Relaxed point defects in CaTl2Te2 (P-3m1)

Each is one defect in a periodic cell, named by the atoms that it adds and removes. Nearby atoms may have rearranged, and its site needn't be the most stable one. Unless it was free, the lattice is the bulk crystal's, which may come from another functional.

One Ca vacancy (Ca11Te24Tl24), relaxed in r2SCAN+rVV10:
59
Lattice="0 0 9.9841 13.5114 7.8008 0 -13.5114 7.8008 0" pbc="T T T"
Ca -6.755 3.902 0
Ca -2.242 3.885 0
Ca 2.243 3.885 0
Ca 6.756 3.902 0
Ca -9.026 7.802 0
Ca -4.503 7.802 0
Ca 0.001 7.802 0
Ca 4.505 7.802 0
Ca -2.241 11.72 0
Ca 2.243 11.72 0.002
Te -4.502 2.6 1.823
Te 0.001 2.594 1.793
Te 4.503 2.601 1.824
Te -11.263 6.507 1.796
Te -6.753 6.502 1.829
Te -2.251 6.503 1.828
Te 2.253 6.504 1.829
Te 6.757 6.502 1.828
Te 11.266 6.506 1.792
Te -4.504 10.402 1.828
Te 0 10.404 1.826
Te 4.506 10.402 1.829
Tl -2.195 1.27 3.628
Tl 2.196 1.27 3.628
Tl 0.001 5.097 3.637
Tl -9.094 5.253 3.64
Tl 9.099 5.254 3.636
Tl 0 13.069 3.628
Tl -4.509 5.182 3.694
Tl 4.513 5.183 3.693
Tl -6.768 9.12 3.694
Tl -2.232 9.105 3.694
Tl 2.232 9.105 3.695
Tl 6.77 9.118 3.694
Tl 4.414 2.549 6.347
Tl -4.415 2.551 6.344
Tl -6.769 6.487 6.29
Tl -2.229 6.5 6.29
Tl 2.232 6.5 6.291
Tl 6.769 6.486 6.289
Tl -4.51 10.42 6.29
Tl 4.512 10.422 6.29
Tl 0 10.507 6.348
Tl 0.002 2.536 6.356
Tl -11.314 6.535 6.356
Tl 11.318 6.535 6.356
Te -2.245 1.301 8.188
Te 2.246 1.298 8.191
Te -9.009 5.202 8.161
Te -4.504 5.203 8.155
Te 0.001 5.2 8.16
Te 4.506 5.203 8.155
Te 9.01 5.202 8.159
Te -6.754 9.103 8.156
Te -2.251 9.101 8.156
Te 2.253 9.102 8.156
Te 6.756 9.103 8.156
Te 0.002 13.01 8.192
Ca 9.028 7.802 9.982
